Relaxed crystal structures

Ba3SnO4 (Pmn21), relaxed in r2SCAN:
{"group": "Pmn2_1", "cell": {"a": 10.465, "b": 5.562, "c": 5.574}, "sites": [["Ba", "2a", 0, 0.2435, 0], ["Ba", "4b", 0.2506, 0.7488, 0.0081], ["Sn", "2a", 0, 0.7521, 0.5092], ["O", "2a", 0, 0.1175, 0.4815], ["O", "2a", 0, 0.7362, 0.8751], ["O", "4b", 0.2489, 0.2392, 0.0224]]}
